Relaxed point defects in MgAl6O10 (Cm)

Each is one defect in a periodic cell, named by the atoms that it adds and removes. Nearby atoms may have rearranged, and its site needn't be the most stable one. Unless it was free, the lattice is the bulk crystal's, which may come from another functional.

One interstitial O atom (Al72Mg12O121), relaxed in r2SCAN with the lattice free:
205
Lattice="-9.7783 0 -0.0011 -4.8891 8.5182 -0.0005 3.4094 -0.0001 -22.8934" pbc="T T T"
O -2.357 1.268 -22.173
O -7.246 1.558 -22.179
O 0.328 2.833 -22.172
O -7.246 4.108 -22.179
O -2.357 4.398 -22.173
O -4.559 5.674 -22.169
O -2.355 6.947 -22.172
O -7.244 7.237 -22.172
O -9.449 8.51 -22.169
O -4.716 2.833 -22.072
O -9.606 5.672 -22.069
O -4.717 8.511 -22.068
Al -3.904 1.41 -21.118
Al 0.986 1.416 -21.12
Al -6.352 2.833 -21.124
Al -8.792 4.249 -21.121
Al -3.904 4.256 -21.118
Al -1.463 5.672 -21.116
Al -8.791 7.094 -21.116
Al -3.902 7.09 -21.116
Al -6.352 8.512 -21.117
O -7.98 2.833 -20.11
O -3.091 5.673 -20.099
O -7.98 8.511 -20.1
O -0.555 1.257 -19.958
O -5.446 1.569 -19.963
O -3.265 2.833 -19.961
O -5.446 4.096 -19.963
O -0.555 4.409 -19.958
O -8.149 5.671 -19.959
O -10.331 6.932 -19.955
O -5.442 7.252 -19.955
O -3.26 8.513 -19.959
Mg -1.454 2.833 -19.359
Mg -6.337 5.674 -19.358
Mg -11.227 8.509 -19.358
Al -4.719 2.833 -18.794
Al -9.602 5.669 -18.788
Al -4.713 8.515 -18.787
Mg -7.978 2.833 -18.211
Mg -3.09 5.675 -18.195
Mg -7.979 8.508 -18.195
O 0.9 1.259 -17.496
O -3.992 1.568 -17.491
O -6.163 2.833 -17.512
O -3.992 4.098 -17.491
O -8.878 4.407 -17.497
O -1.277 5.669 -17.486
O -8.872 6.929 -17.48
O -3.983 7.255 -17.48
O -6.166 8.515 -17.487
O -1.458 2.833 -17.363
O -6.319 5.69 -17.36
O -11.208 8.493 -17.36
Al -5.528 1.419 -16.443
Al -0.644 1.407 -16.436
Al -3.102 2.833 -16.429
Al -5.529 4.246 -16.443
Al -0.644 4.259 -16.436
Al -7.971 5.668 -16.427
Al -10.409 7.071 -16.424
Al -5.52 7.113 -16.424
Al -3.082 8.516 -16.426
O -7.1 1.337 -15.393
O -7.1 4.329 -15.393
O 0.186 0.018 -15.334
O -2.25 1.497 -15.342
O -4.729 2.833 -15.345
O 0.065 2.833 -15.329
O -2.25 4.169 -15.342
O -9.593 5.648 -15.335
O -4.788 5.685 -15.283
O -7.109 7.015 -15.33
O -2.22 7.169 -15.33
O -9.677 8.499 -15.284
Al -7.955 2.833 -14.744
Al -3.048 5.673 -14.62
Al -7.937 8.511 -14.62
Al -1.417 2.833 -14.009
Al -6.233 5.724 -13.982
Al -11.122 8.46 -13.983
Al 0.12 0.057 -13.472
Al -4.826 2.833 -13.495
Al -9.659 5.609 -13.473
O -8.217 2.094 -13.108
O -8.216 3.572 -13.108
O -5.749 1.407 -13.042
O -0.925 1.409 -13.048
O -3.089 2.833 -13.001
O -5.749 4.259 -13.042
O -0.925 4.257 -13.048
O -7.894 5.804 -12.987
O -10.595 7.035 -13.034
O -5.706 7.149 -13.034
O -3.005 8.381 -12.987
O -3.071 0.018 -12.901
O -3.071 5.648 -12.901
Al -7.19 1.282 -11.751
Al -2.385 1.424 -11.825
Al -2.385 4.242 -11.825
Al -7.189 4.384 -11.751
Al -2.36 7.028 -11.824
Al -7.249 7.156 -11.825
O -6.565 2.833 -10.823
O -1.705 2.833 -10.779
O -1.652 0.017 -10.729
O -8.749 1.38 -10.68
O -3.905 1.413 -10.695
O -8.749 4.286 -10.68
O -3.905 4.253 -10.695
O -1.652 5.649 -10.729
O -6.539 5.737 -10.742
O -8.765 7.105 -10.683
O -3.876 7.08 -10.683
O -11.428 8.447 -10.742
Al -4.8 2.833 -10.181
Al -9.682 5.693 -10.168
Al -4.793 8.491 -10.167
Al -3.36 0.003 -9.652
Al -8.257 2.833 -9.676
Al -3.359 5.663 -9.651
Al -1.677 2.833 -9.019
Al -6.555 5.691 -8.98
Al -11.444 8.494 -8.98
O -9.688 2.833 -8.471
O -2.52 1.291 -8.428
O -7.395 1.542 -8.442
O -4.897 2.833 -8.372
O -7.395 4.124 -8.442
O -2.52 4.375 -8.428
O -9.776 5.678 -8.358
O -4.793 5.672 -8.442
O -12.293 6.956 -8.417
O -7.404 7.228 -8.416
O -9.683 8.512 -8.442
O -4.887 8.507 -8.357
Al -6.494 2.833 -7.256
Al -8.979 1.383 -7.237
Al -4.091 1.443 -7.228
Al -4.091 4.223 -7.228
Al -8.979 4.283 -7.237
Al -11.383 5.671 -7.245
Al -8.978 7.064 -7.222
Al -4.089 7.12 -7.221
Al -6.494 8.513 -7.244
O -5.71 1.416 -6.392
O -0.817 1.415 -6.394
O -3.259 2.833 -6.39
O -10.595 4.251 -6.395
O -5.71 4.25 -6.392
O -8.14 5.669 -6.393
O -10.597 7.092 -6.385
O -5.707 7.092 -6.385
O -13.029 8.516 -6.394
O -8.162 2.833 -6.294
O -3.27 5.67 -6.277
O -8.159 8.515 -6.278
Al -1.626 2.833 -5.719
Al -6.512 5.67 -5.712
Al -11.401 8.514 -5.713
Al -8.146 2.833 -4.419
Al -3.256 5.672 -4.411
Al -8.145 8.513 -4.411
O -1.622 2.833 -3.94
O -6.51 5.672 -3.935
O -11.399 8.512 -3.936
O -8.956 1.409 -3.838
O -4.069 1.418 -3.834
O -6.511 2.833 -3.831
O -4.069 4.248 -3.834
O -8.956 4.257 -3.838
O -11.397 5.672 -3.831
O -8.956 7.087 -3.835
O -4.067 7.097 -3.834
O -6.508 8.512 -3.83
Al -5.682 1.44 -2.907
Al -0.792 1.387 -2.91
Al -3.282 2.833 -2.91
Al -5.682 4.226 -2.907
Al -10.57 4.279 -2.911
Al -8.17 5.672 -2.91
Al -10.57 7.065 -2.908
Al -5.681 7.119 -2.907
Al -13.059 8.512 -2.91
O -4.883 2.833 -1.912
O -9.77 5.671 -1.913
O -4.881 8.513 -1.913
O -9.965 2.833 -1.754
O -7.225 1.236 -1.746
O -2.336 1.59 -1.748
O -2.336 4.076 -1.748
O -7.225 4.43 -1.746
O -5.075 5.673 -1.749
O -7.224 6.916 -1.745
O -12.113 7.268 -1.746
O -9.964 8.511 -1.75
Mg -8.133 2.833 -1.186
Mg -3.243 5.672 -1.182
Mg -8.132 8.512 -1.182
Al -1.616 2.833 -0.575
Al -6.505 5.673 -0.572
Al -11.394 8.511 -0.572
Mg -4.878 2.833 -0.005
Mg -9.764 5.673 -0.006
Mg -14.653 8.511 -0.007
